Tetragonal LaTa2Ru3 from first principles

The starting structure is a guess, made by putting other elements into another crystal's structure, and relaxing or resizing it with learned potentials.

Method
Our DFT code relaxed the cell in r2SCAN, with our DFT code's soft PAW datasets, plane waves to 500 eV, Gaussian smearing of 0.1 eV. That geometry also served for the hybrid HSE06 (our DFT code) and the hybrid HSEsol+SOC (our DFT code). A copy was also relaxed with PBEsol (our DFT code).

Computing times, on virtual CPUs of a shared AMD EPYC server
Method | k-points | One run
r2SCAN (our DFT code) | 11×11×3 | 30 s on 1 CPU
r2SCAN (VASP) | 11×11×3 | not given
PBEsol (our DFT code) | 11×11×3 | 25 s on 1 CPU
r2SCAN+SOC (our DFT code) | 11×11×3 | 75 s on 1 CPU
TM (VASP) | 11×11×3 | not given
HSE06 (our DFT code) | 10×10×3 | 48 s on 4 CPUs
HSEsol+SOC (our DFT code) | 10×10×3 | 73 s on 16 CPUs
One run is the wall time to compute the 6-atom cell from scratch, at fixed geometry with those k-points, plus any analysis of its bands, orbitals and charges, which differs between methods.

HSE06 tends to make a metal's bands too wide and its moments too large, so a GGA is often nearer to measurement. HSEsol+SOC tends to make a metal's bands too wide and its moments too large, so a GGA is often nearer to measurement. HSEsol is HSE06's screened hybrid on PBEsol in place of PBE. The density of states is a broadened average over interpolated bands, and can be 20% or more from the value at the Fermi level itself.

Properties
Property | Method and value
Formation energy (eV/atom) | r2SCAN gives −0.378, PBEsol gives −0.295
Volume per atom (Å³) | r2SCAN gives 17.92, PBEsol gives 17.47
Bulk modulus (GPa) | PBEsol gives 177
Density of states at E_F (states/eV per atom) | r2SCAN gives 0.63, HSE06 gives 0.54, PBEsol gives 0.68, HSEsol+SOC gives 0.55
Shear modulus (GPa) | PBEsol gives 74
Debye temperature from elasticity (K) | PBEsol gives 310
Highest phonon at Γ (cm⁻¹) | PBEsol gives 221

It has no band gap in r2SCAN. It has none in HSE06 or HSEsol+SOC either.

Stability
At 0 K, PBEsol finds no imaginary vibration at the zone centre, though the machine-learned potential PET-OMAD-S finds it unstable, with imaginary vibration in a supercell of 24 atoms (down to 27i cm⁻¹).

Structure
The crystal is tetragonal (P4/mmm). Its primitive cell in POSCAR format:
LaTa2Ru3
1.0
3.1542 0 0
0 3.1542 0
0 0 10.8078
Ru La Ta
3 1 2
Direct
0.5 0.5 0.5
0.5 0.5 0.2194
0.5 0.5 0.7806
0 0 0
0 0 0.3458
0 0 0.6542